Relaxed structures from a DFT study of the reaction As4(g) → As4* (adsorption of a growth species) on clean InP(001)-2×4 with mixed dimers

They can include metastable forms and reference structures, such as a clean host or a free molecule. Learned potentials proposed many of the starting structures, and made any amorphous part.

A slab (H24In50P50), relaxed in r2SCAN+rVV10 with the first 56 atoms held:
124
Lattice="16.6476 0 0 0 16.6476 0 0 0 25" pbc="T T F"
H 0.994 0 6
H 3.168 0 6
H 7.33 0 6
H 9.317 0 6
H 11.492 0 6
H 15.654 0 6
H 3.168 4.162 6
H 5.155 4.162 6
H 7.33 4.162 6
H 11.492 4.162 6
H 13.479 4.162 6
H 15.654 4.162 6
H 0.994 8.324 6
H 3.168 8.324 6
H 7.33 8.324 6
H 9.317 8.324 6
H 11.492 8.324 6
H 15.654 8.324 6
H 3.168 12.486 6
H 5.155 12.486 6
H 7.33 12.486 6
H 11.492 12.486 6
H 13.479 12.486 6
H 15.654 12.486 6
P 2.081 0 6.929
P 6.243 0 6.929
P 10.405 0 6.929
P 14.567 0 6.929
P 2.081 4.162 6.929
P 6.243 4.162 6.929
P 10.405 4.162 6.929
P 14.567 4.162 6.929
P 2.081 8.324 6.929
P 6.243 8.324 6.929
P 10.405 8.324 6.929
P 14.567 8.324 6.929
P 2.081 12.486 6.929
P 6.243 12.486 6.929
P 10.405 12.486 6.929
P 14.567 12.486 6.929
In 2.081 2.081 8.4
In 6.243 2.081 8.4
In 10.405 2.081 8.4
In 14.567 2.081 8.4
In 2.081 6.243 8.4
In 6.243 6.243 8.4
In 10.405 6.243 8.4
In 14.567 6.243 8.4
In 2.081 10.405 8.4
In 6.243 10.405 8.4
In 10.405 10.405 8.4
In 14.567 10.405 8.4
In 2.081 14.567 8.4
In 6.243 14.567 8.4
In 10.405 14.567 8.4
In 14.567 14.567 8.4
P 4.172 2.068 9.847
P 12.515 2.065 9.846
P 8.342 6.197 9.832
P 4.172 10.392 9.847
P 12.515 10.389 9.846
P 8.342 14.521 9.832
P 0.023 2.113 9.926
P 8.343 2.147 9.869
P 0.023 6.206 9.945
P 4.173 6.248 9.86
P 12.515 6.254 9.861
P 0.023 10.437 9.925
P 8.343 10.471 9.869
P 0.023 14.529 9.945
P 4.173 14.572 9.86
P 12.515 14.578 9.861
In 8.377 8.314 11.238
In 8.377 16.639 11.238
In 4.222 0.006 11.303
In 12.64 0.009 11.309
In 4.211 4.146 11.329
In 12.507 4.148 11.32
In 4.221 8.33 11.303
In 12.64 8.332 11.309
In 4.21 12.47 11.329
In 12.506 12.471 11.319
In 0.05 0.008 11.418
In 8.41 4.202 11.398
In 0.051 8.332 11.418
In 8.41 12.526 11.397
In 0.091 4.147 11.5
In 0.092 12.47 11.5
P 6.316 8.252 12.709
P 10.489 8.258 12.657
P 6.316 16.575 12.709
P 10.489 16.582 12.658
P 6.313 4.208 12.837
P 6.313 12.531 12.836
P 2.179 0.058 12.931
P 14.559 4.097 12.942
P 10.458 4.211 12.878
P 2.18 8.382 12.931
P 14.559 12.42 12.942
P 10.457 12.535 12.878
P 14.627 0.052 12.99
P 2.207 4.101 13.004
P 14.627 8.376 12.989
P 2.207 12.424 13.005
In 13.565 6.245 13.938
In 3.22 6.267 13.938
In 3.219 14.591 13.938
In 13.565 14.568 13.937
In 3.443 2.046 14.136
In 13.341 2.061 14.133
In 3.444 10.369 14.138
In 13.342 10.384 14.132
In 6.475 2.02 14.17
In 10.311 1.998 14.164
In 6.475 10.344 14.17
In 10.312 10.322 14.164
In 6.035 6.269 14.446
In 10.747 6.304 14.434
In 6.035 14.592 14.446
In 10.748 14.628 14.434
In 8.387 7.447 15.484
In 8.386 15.769 15.483
P 8.393 1.662 15.827
P 8.394 9.987 15.827

A slab (As4H24In50P50), relaxed in r2SCAN+rVV10 with the first 56 atoms held:
128
Lattice="16.6476 0 0 0 16.6476 0 0 0 25" pbc="T T F"
H 0.994 0 6
H 3.168 0 6
H 7.33 0 6
H 9.317 0 6
H 11.492 0 6
H 15.654 0 6
H 3.168 4.162 6
H 5.155 4.162 6
H 7.33 4.162 6
H 11.492 4.162 6
H 13.479 4.162 6
H 15.654 4.162 6
H 0.994 8.324 6
H 3.168 8.324 6
H 7.33 8.324 6
H 9.317 8.324 6
H 11.492 8.324 6
H 15.654 8.324 6
H 3.168 12.486 6
H 5.155 12.486 6
H 7.33 12.486 6
H 11.492 12.486 6
H 13.479 12.486 6
H 15.654 12.486 6
P 2.081 0 6.929
P 6.243 0 6.929
P 10.405 0 6.929
P 14.567 0 6.929
P 2.081 4.162 6.929
P 6.243 4.162 6.929
P 10.405 4.162 6.929
P 14.567 4.162 6.929
P 2.081 8.324 6.929
P 6.243 8.324 6.929
P 10.405 8.324 6.929
P 14.567 8.324 6.929
P 2.081 12.486 6.929
P 6.243 12.486 6.929
P 10.405 12.486 6.929
P 14.567 12.486 6.929
In 2.081 2.081 8.4
In 6.243 2.081 8.4
In 10.405 2.081 8.4
In 14.567 2.081 8.4
In 2.081 6.243 8.4
In 6.243 6.243 8.4
In 10.405 6.243 8.4
In 14.567 6.243 8.4
In 2.081 10.405 8.4
In 6.243 10.405 8.4
In 10.405 10.405 8.4
In 14.567 10.405 8.4
In 2.081 14.567 8.4
In 6.243 14.567 8.4
In 10.405 14.567 8.4
In 14.567 14.567 8.4
P 4.175 2.069 9.844
P 12.512 2.067 9.844
P 8.342 6.2 9.836
P 4.175 10.391 9.845
P 12.512 10.392 9.844
P 8.342 14.524 9.836
P 0.022 2.112 9.924
P 8.343 2.155 9.875
P 0.023 6.205 9.945
P 4.174 6.246 9.854
P 12.514 6.253 9.855
P 0.023 10.442 9.925
P 8.344 10.466 9.876
P 0.023 14.53 9.944
P 4.173 14.572 9.861
P 12.515 14.58 9.862
In 8.377 16.645 11.243
In 4.223 0.009 11.301
In 12.64 0.014 11.308
In 4.211 4.149 11.325
In 12.508 4.152 11.315
In 4.236 8.324 11.294
In 8.377 8.311 11.251
In 12.625 8.33 11.299
In 4.213 12.468 11.327
In 12.506 12.472 11.318
In 0.049 0.008 11.418
In 8.41 4.21 11.411
In 0.049 8.336 11.41
In 8.41 12.525 11.399
In 0.09 4.143 11.499
In 0.09 12.474 11.502
P 6.311 8.242 12.726
P 10.493 8.249 12.673
P 6.314 16.577 12.715
P 10.491 16.584 12.662
P 6.303 4.216 12.845
P 6.312 12.532 12.839
P 2.179 0.055 12.928
P 14.552 4.094 12.918
P 10.469 4.219 12.887
P 2.2 8.378 12.904
P 14.559 12.422 12.942
P 10.459 12.534 12.882
P 14.627 0.054 12.989
P 2.215 4.094 12.978
P 14.604 8.379 12.962
P 2.206 12.423 13.003
In 3.215 14.59 13.935
In 13.568 14.57 13.936
In 13.649 6.232 14.048
In 3.43 2.049 14.132
In 13.354 2.069 14.133
In 3.125 6.253 14.054
In 3.44 10.367 14.13
In 13.342 10.388 14.134
In 6.469 2.025 14.171
In 10.312 2.002 14.165
In 6.474 10.345 14.17
In 10.302 10.321 14.163
In 10.752 14.629 14.44
In 5.997 6.266 14.464
In 10.774 6.302 14.453
In 6.029 14.592 14.452
As 0.079 7.161 15.249
In 8.379 7.431 15.479
In 8.384 15.769 15.475
P 8.392 1.661 15.826
P 8.39 9.976 15.829
As 1.322 5.427 16.491
As 15.519 5.389 16.461
As 0.057 7.126 17.694

A slab (As4H24In50P50), relaxed in r2SCAN+rVV10 with the first 56 atoms held:
128
Lattice="16.6476 0 0 0 16.6476 0 0 0 25" pbc="T T F"
H 0.994 0 6
H 3.168 0 6
H 7.33 0 6
H 9.317 0 6
H 11.492 0 6
H 15.654 0 6
H 3.168 4.162 6
H 5.155 4.162 6
H 7.33 4.162 6
H 11.492 4.162 6
H 13.479 4.162 6
H 15.654 4.162 6
H 0.994 8.324 6
H 3.168 8.324 6
H 7.33 8.324 6
H 9.317 8.324 6
H 11.492 8.324 6
H 15.654 8.324 6
H 3.168 12.486 6
H 5.155 12.486 6
H 7.33 12.486 6
H 11.492 12.486 6
H 13.479 12.486 6
H 15.654 12.486 6
P 2.081 0 6.929
P 6.243 0 6.929
P 10.405 0 6.929
P 14.567 0 6.929
P 2.081 4.162 6.929
P 6.243 4.162 6.929
P 10.405 4.162 6.929
P 14.567 4.162 6.929
P 2.081 8.324 6.929
P 6.243 8.324 6.929
P 10.405 8.324 6.929
P 14.567 8.324 6.929
P 2.081 12.486 6.929
P 6.243 12.486 6.929
P 10.405 12.486 6.929
P 14.567 12.486 6.929
In 2.081 2.081 8.4
In 6.243 2.081 8.4
In 10.405 2.081 8.4
In 14.567 2.081 8.4
In 2.081 6.243 8.4
In 6.243 6.243 8.4
In 10.405 6.243 8.4
In 14.567 6.243 8.4
In 2.081 10.405 8.4
In 6.243 10.405 8.4
In 10.405 10.405 8.4
In 14.567 10.405 8.4
In 2.081 14.567 8.4
In 6.243 14.567 8.4
In 10.405 14.567 8.4
In 14.567 14.567 8.4
P 4.175 2.069 9.845
P 12.512 2.066 9.844
P 8.342 6.201 9.836
P 4.175 10.392 9.845
P 12.512 10.39 9.844
P 8.342 14.523 9.836
P 0.022 2.11 9.924
P 8.343 2.154 9.875
P 0.023 6.206 9.944
P 4.174 6.248 9.855
P 12.514 6.254 9.857
P 0.022 10.439 9.923
P 8.344 10.467 9.875
P 0.023 14.529 9.944
P 4.173 14.572 9.861
P 12.515 14.579 9.862
In 8.376 16.643 11.241
In 4.224 0.008 11.302
In 12.64 0.012 11.308
In 4.22 4.15 11.322
In 12.501 4.151 11.315
In 4.223 8.326 11.297
In 8.374 8.313 11.252
In 12.639 8.331 11.304
In 4.212 12.468 11.326
In 12.506 12.47 11.318
In 0.049 0.006 11.418
In 8.409 4.21 11.409
In 0.05 8.334 11.414
In 8.41 12.524 11.401
In 0.091 4.144 11.493
In 0.09 12.471 11.499
P 6.306 8.242 12.721
P 10.496 8.253 12.665
P 6.315 16.576 12.715
P 10.49 16.582 12.662
P 6.306 4.218 12.848
P 6.311 12.531 12.84
P 2.179 0.058 12.928
P 14.547 4.097 12.926
P 10.465 4.216 12.888
P 2.187 8.387 12.902
P 14.559 12.423 12.94
P 10.46 12.534 12.882
P 14.627 0.055 12.99
P 2.221 4.101 12.98
P 14.618 8.383 12.964
P 2.206 12.426 13.001
In 3.214 14.591 13.935
In 13.568 14.57 13.936
In 3.135 6.275 14.034
In 13.644 6.25 14.033
In 3.44 2.047 14.129
In 13.344 2.064 14.135
In 3.431 10.368 14.131
In 13.353 10.385 14.133
In 6.474 2.025 14.169
In 10.305 2 14.163
In 6.473 10.343 14.169
In 10.311 10.321 14.164
In 10.777 6.306 14.442
In 10.751 14.627 14.44
In 6.001 6.271 14.469
In 6.028 14.591 14.453
As 0.051 5.301 15.43
In 8.386 7.434 15.474
In 8.384 15.766 15.476
P 8.391 1.66 15.829
P 8.393 9.977 15.826
As 1.272 7.198 16.406
As 15.473 7.177 16.434
As 0.079 5.634 17.85

A slab (As4H24In50P50), relaxed in r2SCAN+rVV10 with the first 56 atoms held:
128
Lattice="16.6476 0 0 0 16.6476 0 0 0 25" pbc="T T F"
H 0.994 0 6
H 3.168 0 6
H 7.33 0 6
H 9.317 0 6
H 11.492 0 6
H 15.654 0 6
H 3.168 4.162 6
H 5.155 4.162 6
H 7.33 4.162 6
H 11.492 4.162 6
H 13.479 4.162 6
H 15.654 4.162 6
H 0.994 8.324 6
H 3.168 8.324 6
H 7.33 8.324 6
H 9.317 8.324 6
H 11.492 8.324 6
H 15.654 8.324 6
H 3.168 12.486 6
H 5.155 12.486 6
H 7.33 12.486 6
H 11.492 12.486 6
H 13.479 12.486 6
H 15.654 12.486 6
P 2.081 0 6.929
P 6.243 0 6.929
P 10.405 0 6.929
P 14.567 0 6.929
P 2.081 4.162 6.929
P 6.243 4.162 6.929
P 10.405 4.162 6.929
P 14.567 4.162 6.929
P 2.081 8.324 6.929
P 6.243 8.324 6.929
P 10.405 8.324 6.929
P 14.567 8.324 6.929
P 2.081 12.486 6.929
P 6.243 12.486 6.929
P 10.405 12.486 6.929
P 14.567 12.486 6.929
In 2.081 2.081 8.4
In 6.243 2.081 8.4
In 10.405 2.081 8.4
In 14.567 2.081 8.4
In 2.081 6.243 8.4
In 6.243 6.243 8.4
In 10.405 6.243 8.4
In 14.567 6.243 8.4
In 2.081 10.405 8.4
In 6.243 10.405 8.4
In 10.405 10.405 8.4
In 14.567 10.405 8.4
In 2.081 14.567 8.4
In 6.243 14.567 8.4
In 10.405 14.567 8.4
In 14.567 14.567 8.4
P 4.174 2.066 9.846
P 12.509 2.06 9.838
P 8.342 6.2 9.835
P 4.173 10.39 9.849
P 12.514 10.387 9.848
P 8.343 14.526 9.836
P 0.024 2.104 9.923
P 8.344 2.153 9.871
P 0.024 6.21 9.944
P 4.174 6.251 9.858
P 12.512 6.267 9.85
P 0.024 10.432 9.93
P 8.344 10.471 9.872
P 0.024 14.528 9.946
P 4.173 14.572 9.863
P 12.517 14.583 9.865
In 8.38 8.316 11.244
In 8.38 16.646 11.242
In 4.222 0.008 11.307
In 12.648 0.017 11.315
In 4.224 4.147 11.319
In 12.484 4.155 11.287
In 4.22 8.328 11.308
In 12.645 8.33 11.316
In 4.215 12.468 11.33
In 12.509 12.471 11.317
In 0.05 0.003 11.425
In 8.412 4.207 11.403
In 0.047 8.329 11.43
In 8.413 12.527 11.4
In 0.093 4.142 11.482
In 0.094 12.469 11.501
P 6.315 8.247 12.716
P 10.494 8.256 12.665
P 6.317 16.576 12.715
P 10.495 16.585 12.663
P 6.313 4.211 12.841
P 6.316 12.531 12.84
P 2.181 0.06 12.937
P 14.527 4.101 12.864
P 10.463 4.218 12.88
P 2.185 8.371 12.939
P 14.562 12.423 12.941
P 10.462 12.538 12.879
P 14.632 0.067 13.001
P 2.22 4.102 12.983
P 14.617 8.371 12.994
P 2.209 12.422 13.006
In 3.217 14.589 13.936
In 13.575 14.575 13.933
In 13.644 6.225 14.04
In 3.225 6.263 13.981
In 3.441 2.052 14.146
In 3.447 10.366 14.136
In 13.349 10.388 14.134
In 6.484 2.023 14.168
In 10.314 2.005 14.16
In 13.365 2.098 14.153
In 6.482 10.342 14.17
In 10.318 10.326 14.163
In 10.794 6.304 14.433
In 10.759 14.628 14.437
In 6.057 6.268 14.46
In 6.034 14.592 14.452
As 0.005 5.753 15.167
In 8.425 7.442 15.478
In 8.393 15.767 15.474
P 8.4 1.66 15.826
P 8.402 9.982 15.827
As 16.361 3.506 15.957
As 14.88 5.233 16.825
As 0.578 5.212 17.484

A slab (As4H24In50P50), relaxed in r2SCAN+rVV10 with the first 56 atoms held:
128
Lattice="16.6476 0 0 0 16.6476 0 0 0 25" pbc="T T F"
H 0.994 0 6
H 3.168 0 6
H 7.33 0 6
H 9.317 0 6
H 11.492 0 6
H 15.654 0 6
H 3.168 4.162 6
H 5.155 4.162 6
H 7.33 4.162 6
H 11.492 4.162 6
H 13.479 4.162 6
H 15.654 4.162 6
H 0.994 8.324 6
H 3.168 8.324 6
H 7.33 8.324 6
H 9.317 8.324 6
H 11.492 8.324 6
H 15.654 8.324 6
H 3.168 12.486 6
H 5.155 12.486 6
H 7.33 12.486 6
H 11.492 12.486 6
H 13.479 12.486 6
H 15.654 12.486 6
P 2.081 0 6.929
P 6.243 0 6.929
P 10.405 0 6.929
P 14.567 0 6.929
P 2.081 4.162 6.929
P 6.243 4.162 6.929
P 10.405 4.162 6.929
P 14.567 4.162 6.929
P 2.081 8.324 6.929
P 6.243 8.324 6.929
P 10.405 8.324 6.929
P 14.567 8.324 6.929
P 2.081 12.486 6.929
P 6.243 12.486 6.929
P 10.405 12.486 6.929
P 14.567 12.486 6.929
In 2.081 2.081 8.4
In 6.243 2.081 8.4
In 10.405 2.081 8.4
In 14.567 2.081 8.4
In 2.081 6.243 8.4
In 6.243 6.243 8.4
In 10.405 6.243 8.4
In 14.567 6.243 8.4
In 2.081 10.405 8.4
In 6.243 10.405 8.4
In 10.405 10.405 8.4
In 14.567 10.405 8.4
In 2.081 14.567 8.4
In 6.243 14.567 8.4
In 10.405 14.567 8.4
In 14.567 14.567 8.4
P 4.173 2.068 9.848
P 12.514 2.067 9.847
P 8.342 6.205 9.839
P 4.174 10.393 9.844
P 12.512 10.391 9.842
P 8.342 14.517 9.838
P 0.023 2.114 9.925
P 8.343 2.146 9.872
P 0.023 6.203 9.943
P 4.174 6.247 9.857
P 12.513 6.255 9.858
P 0.023 10.437 9.926
P 8.344 10.471 9.874
P 0.023 14.533 9.941
P 4.174 14.573 9.856
P 12.513 14.581 9.857
In 8.377 16.637 11.244
In 4.223 0.005 11.302
In 12.64 0.009 11.308
In 4.212 4.147 11.327
In 12.505 4.151 11.318
In 4.233 8.332 11.296
In 8.375 8.321 11.254
In 12.626 8.337 11.302
In 4.214 12.47 11.322
In 12.506 12.472 11.313
In 0.05 0.008 11.418
In 8.41 4.204 11.399
In 0.047 8.326 11.414
In 8.411 12.521 11.41
In 0.09 4.146 11.5
In 0.09 12.477 11.495
P 6.309 8.249 12.724
P 10.494 8.257 12.674
P 6.314 16.57 12.716
P 10.492 16.578 12.663
P 6.312 4.208 12.838
P 6.305 12.531 12.844
P 2.18 0.058 12.929
P 14.559 4.099 12.941
P 10.458 4.212 12.881
P 2.194 8.379 12.909
P 14.555 12.43 12.914
P 10.469 12.535 12.887
P 14.627 0.055 12.988
P 2.206 4.102 13.003
P 14.608 8.374 12.967
P 2.213 12.434 12.975
In 13.566 6.244 13.942
In 3.214 6.266 13.941
In 3.205 14.589 13.942
In 13.58 14.568 13.94
In 3.442 2.047 14.128
In 13.342 2.064 14.129
In 6.473 2.02 14.169
In 10.308 1.998 14.162
In 6.453 10.346 14.173
In 10.312 10.326 14.165
In 3.357 10.383 14.223
In 13.426 10.405 14.227
In 10.748 6.299 14.448
In 10.759 14.628 14.446
In 6.029 6.262 14.459
In 6.024 14.59 14.458
As 0.088 9.538 15.362
In 8.381 7.446 15.481
In 8.385 15.764 15.477
P 8.392 1.657 15.827
P 8.386 9.985 15.825
As 15.533 11.385 16.426
As 1.344 11.324 16.479
As 0.047 9.74 17.801

A slab (As4H24In50P50), relaxed in r2SCAN+rVV10 with the first 56 atoms held:
128
Lattice="16.6476 0 0 0 16.6476 0 0 0 25" pbc="T T F"
H 0.994 0 6
H 3.168 0 6
H 7.33 0 6
H 9.317 0 6
H 11.492 0 6
H 15.654 0 6
H 3.168 4.162 6
H 5.155 4.162 6
H 7.33 4.162 6
H 11.492 4.162 6
H 13.479 4.162 6
H 15.654 4.162 6
H 0.994 8.324 6
H 3.168 8.324 6
H 7.33 8.324 6
H 9.317 8.324 6
H 11.492 8.324 6
H 15.654 8.324 6
H 3.168 12.486 6
H 5.155 12.486 6
H 7.33 12.486 6
H 11.492 12.486 6
H 13.479 12.486 6
H 15.654 12.486 6
P 2.081 0 6.929
P 6.243 0 6.929
P 10.405 0 6.929
P 14.567 0 6.929
P 2.081 4.162 6.929
P 6.243 4.162 6.929
P 10.405 4.162 6.929
P 14.567 4.162 6.929
P 2.081 8.324 6.929
P 6.243 8.324 6.929
P 10.405 8.324 6.929
P 14.567 8.324 6.929
P 2.081 12.486 6.929
P 6.243 12.486 6.929
P 10.405 12.486 6.929
P 14.567 12.486 6.929
In 2.081 2.081 8.4
In 6.243 2.081 8.4
In 10.405 2.081 8.4
In 14.567 2.081 8.4
In 2.081 6.243 8.4
In 6.243 6.243 8.4
In 10.405 6.243 8.4
In 14.567 6.243 8.4
In 2.081 10.405 8.4
In 6.243 10.405 8.4
In 10.405 10.405 8.4
In 14.567 10.405 8.4
In 2.081 14.567 8.4
In 6.243 14.567 8.4
In 10.405 14.567 8.4
In 14.567 14.567 8.4
P 4.173 2.068 9.848
P 12.514 2.067 9.847
P 8.342 6.205 9.839
P 4.174 10.393 9.843
P 12.512 10.391 9.843
P 8.342 14.516 9.838
P 0.023 2.114 9.925
P 8.344 2.146 9.872
P 0.023 6.203 9.943
P 4.175 6.247 9.857
P 12.513 6.255 9.858
P 0.022 10.437 9.926
P 8.344 10.47 9.874
P 0.023 14.533 9.941
P 4.174 14.574 9.856
P 12.513 14.581 9.857
In 8.377 16.636 11.243
In 4.223 0.005 11.302
In 12.64 0.009 11.308
In 4.212 4.147 11.327
In 12.505 4.151 11.318
In 4.234 8.332 11.295
In 8.375 8.321 11.254
In 12.627 8.337 11.303
In 4.214 12.47 11.321
In 12.505 12.472 11.313
In 0.049 0.009 11.417
In 8.41 4.204 11.399
In 0.048 8.327 11.414
In 8.41 12.52 11.41
In 0.09 4.147 11.5
In 0.09 12.477 11.494
P 6.309 8.249 12.724
P 10.494 8.256 12.673
P 6.314 16.57 12.716
P 10.492 16.577 12.663
P 6.312 4.208 12.839
P 6.304 12.531 12.844
P 2.179 0.058 12.928
P 14.559 4.1 12.941
P 10.458 4.212 12.881
P 2.195 8.378 12.907
P 14.554 12.43 12.914
P 10.469 12.534 12.886
P 14.627 0.055 12.988
P 2.206 4.102 13.003
P 14.61 8.374 12.968
P 2.213 12.433 12.974
In 13.567 6.244 13.942
In 3.214 6.266 13.94
In 3.205 14.589 13.941
In 13.58 14.567 13.941
In 3.443 2.047 14.128
In 13.342 2.064 14.129
In 6.474 2.019 14.169
In 10.308 1.997 14.162
In 6.45 10.345 14.174
In 10.316 10.325 14.165
In 3.352 10.381 14.223
In 13.427 10.403 14.224
In 10.749 6.299 14.449
In 10.758 14.627 14.447
In 6.03 6.262 14.459
In 6.023 14.59 14.458
As 0.091 9.535 15.394
In 8.382 7.447 15.48
In 8.384 15.763 15.478
P 8.392 1.657 15.828
P 8.387 9.984 15.824
As 15.517 11.393 16.416
As 1.327 11.37 16.455
As 0.062 9.802 17.826

A slab (As4H24In50P50), relaxed in r2SCAN+rVV10 with the first 56 atoms held:
128
Lattice="16.6476 0 0 0 16.6476 0 0 0 25" pbc="T T F"
H 0.994 0 6
H 3.168 0 6
H 7.33 0 6
H 9.317 0 6
H 11.492 0 6
H 15.654 0 6
H 3.168 4.162 6
H 5.155 4.162 6
H 7.33 4.162 6
H 11.492 4.162 6
H 13.479 4.162 6
H 15.654 4.162 6
H 0.994 8.324 6
H 3.168 8.324 6
H 7.33 8.324 6
H 9.317 8.324 6
H 11.492 8.324 6
H 15.654 8.324 6
H 3.168 12.486 6
H 5.155 12.486 6
H 7.33 12.486 6
H 11.492 12.486 6
H 13.479 12.486 6
H 15.654 12.486 6
P 2.081 0 6.929
P 6.243 0 6.929
P 10.405 0 6.929
P 14.567 0 6.929
P 2.081 4.162 6.929
P 6.243 4.162 6.929
P 10.405 4.162 6.929
P 14.567 4.162 6.929
P 2.081 8.324 6.929
P 6.243 8.324 6.929
P 10.405 8.324 6.929
P 14.567 8.324 6.929
P 2.081 12.486 6.929
P 6.243 12.486 6.929
P 10.405 12.486 6.929
P 14.567 12.486 6.929
In 2.081 2.081 8.4
In 6.243 2.081 8.4
In 10.405 2.081 8.4
In 14.567 2.081 8.4
In 2.081 6.243 8.4
In 6.243 6.243 8.4
In 10.405 6.243 8.4
In 14.567 6.243 8.4
In 2.081 10.405 8.4
In 6.243 10.405 8.4
In 10.405 10.405 8.4
In 14.567 10.405 8.4
In 2.081 14.567 8.4
In 6.243 14.567 8.4
In 10.405 14.567 8.4
In 14.567 14.567 8.4
P 4.173 2.069 9.849
P 12.515 2.063 9.845
P 8.341 6.197 9.832
P 4.171 10.397 9.843
P 12.517 10.398 9.84
P 8.342 14.518 9.837
P 0.022 2.115 9.926
P 8.343 2.14 9.867
P 0.023 6.207 9.946
P 4.172 6.251 9.859
P 12.516 6.259 9.859
P 0.022 10.435 9.925
P 8.342 10.475 9.867
P 0.023 14.529 9.947
P 4.174 14.569 9.865
P 12.514 14.576 9.865
In 8.372 8.319 11.235
In 8.378 16.636 11.241
In 4.228 0.006 11.304
In 12.635 0.009 11.311
In 12.512 4.149 11.311
In 4.213 4.151 11.327
In 4.21 8.338 11.298
In 12.658 8.345 11.299
In 4.217 12.465 11.335
In 12.501 12.469 11.327
In 0.048 0.009 11.415
In 8.405 4.195 11.39
In 0.049 8.331 11.424
In 8.41 12.522 11.406
In 0.09 4.149 11.502
In 0.089 12.467 11.501
P 10.501 8.282 12.624
P 6.305 8.261 12.693
P 6.321 16.57 12.719
P 10.486 16.578 12.668
P 6.315 4.213 12.836
P 2.179 0.056 12.929
P 14.557 4.111 12.944
P 10.458 4.201 12.86
P 2.178 8.377 12.932
P 14.558 12.414 12.945
P 6.316 12.513 12.853
P 10.455 12.517 12.896
P 14.626 0.054 12.991
P 2.208 4.113 13.004
P 14.627 8.372 12.993
P 2.206 12.416 13.005
In 3.24 6.273 13.949
In 13.534 6.252 13.946
In 3.205 14.584 13.933
In 13.577 14.564 13.937
In 3.431 2.055 14.114
In 13.352 2.074 14.117
In 3.451 10.36 14.136
In 13.332 10.376 14.136
In 6.448 2.024 14.165
In 10.333 2.001 14.165
In 6.494 10.319 14.19
In 10.288 10.297 14.183
In 6.068 6.298 14.427
In 10.695 6.325 14.365
In 6.016 14.582 14.447
In 10.763 14.619 14.436
In 8.383 15.721 15.48
In 8.394 7.363 15.618
P 8.39 1.638 15.808
P 8.393 9.946 15.873
As 8.565 4.49 17.148
As 10.842 4.638 17.917
As 9.407 6.519 18.414
As 9.014 4.381 19.524

A slab (As4H24In50P50), relaxed in r2SCAN+rVV10 with the first 56 atoms held:
128
Lattice="16.6476 0 0 0 16.6476 0 0 0 25" pbc="T T F"
H 0.994 0 6
H 3.168 0 6
H 7.33 0 6
H 9.317 0 6
H 11.492 0 6
H 15.654 0 6
H 3.168 4.162 6
H 5.155 4.162 6
H 7.33 4.162 6
H 11.492 4.162 6
H 13.479 4.162 6
H 15.654 4.162 6
H 0.994 8.324 6
H 3.168 8.324 6
H 7.33 8.324 6
H 9.317 8.324 6
H 11.492 8.324 6
H 15.654 8.324 6
H 3.168 12.486 6
H 5.155 12.486 6
H 7.33 12.486 6
H 11.492 12.486 6
H 13.479 12.486 6
H 15.654 12.486 6
P 2.081 0 6.929
P 6.243 0 6.929
P 10.405 0 6.929
P 14.567 0 6.929
P 2.081 4.162 6.929
P 6.243 4.162 6.929
P 10.405 4.162 6.929
P 14.567 4.162 6.929
P 2.081 8.324 6.929
P 6.243 8.324 6.929
P 10.405 8.324 6.929
P 14.567 8.324 6.929
P 2.081 12.486 6.929
P 6.243 12.486 6.929
P 10.405 12.486 6.929
P 14.567 12.486 6.929
In 2.081 2.081 8.4
In 6.243 2.081 8.4
In 10.405 2.081 8.4
In 14.567 2.081 8.4
In 2.081 6.243 8.4
In 6.243 6.243 8.4
In 10.405 6.243 8.4
In 14.567 6.243 8.4
In 2.081 10.405 8.4
In 6.243 10.405 8.4
In 10.405 10.405 8.4
In 14.567 10.405 8.4
In 2.081 14.567 8.4
In 6.243 14.567 8.4
In 10.405 14.567 8.4
In 14.567 14.567 8.4
P 4.175 2.07 9.845
P 12.512 2.068 9.845
P 8.342 6.2 9.837
P 4.175 10.389 9.846
P 12.511 10.389 9.844
P 8.342 14.523 9.836
P 0.022 2.117 9.926
P 8.343 2.156 9.875
P 0.023 6.204 9.946
P 4.174 6.242 9.853
P 12.512 6.248 9.852
P 0.022 10.455 9.921
P 8.344 10.466 9.876
P 0.023 14.533 9.944
P 4.173 14.569 9.861
P 12.516 14.577 9.862
In 8.377 16.645 11.242
In 4.223 0.008 11.299
In 12.64 0.012 11.306
In 4.21 4.15 11.328
In 12.511 4.152 11.32
In 4.246 8.318 11.291
In 8.376 8.312 11.252
In 12.612 8.322 11.294
In 4.212 12.465 11.328
In 12.507 12.469 11.32
In 0.05 0.011 11.417
In 8.411 4.211 11.412
In 0.048 8.349 11.389
In 8.41 12.524 11.401
In 0.09 4.144 11.509
In 0.091 12.482 11.507
P 6.313 8.241 12.731
P 10.49 8.248 12.678
P 6.315 16.576 12.713
P 10.491 16.585 12.661
P 6.304 4.217 12.846
P 6.311 12.53 12.841
P 2.18 0.054 12.927
P 14.548 4.098 12.926
P 10.469 4.22 12.888
P 2.207 8.375 12.894
P 14.595 8.376 12.95
P 14.56 12.421 12.944
P 10.46 12.534 12.883
P 14.627 0.052 12.988
P 2.221 4.097 12.986
P 2.207 12.423 13.005
In 3.215 14.59 13.937
In 13.568 14.57 13.936
In 3.433 2.047 14.128
In 13.352 2.067 14.129
In 3.129 6.246 14.089
In 13.654 6.224 14.09
In 3.433 10.362 14.134
In 13.348 10.383 14.136
In 6.467 2.024 14.171
In 10.313 2.002 14.165
In 6.472 10.345 14.174
In 10.304 10.323 14.168
In 10.752 14.631 14.439
In 6.007 6.264 14.468
In 10.768 6.301 14.456
In 6.029 14.593 14.452
As 0.07 7.029 14.803
In 8.38 7.439 15.489
In 8.384 15.77 15.475
P 8.392 1.662 15.825
P 8.389 9.982 15.834
As 15.493 5.88 16.637
As 1.312 5.911 16.652
As 0.049 7.962 17.039
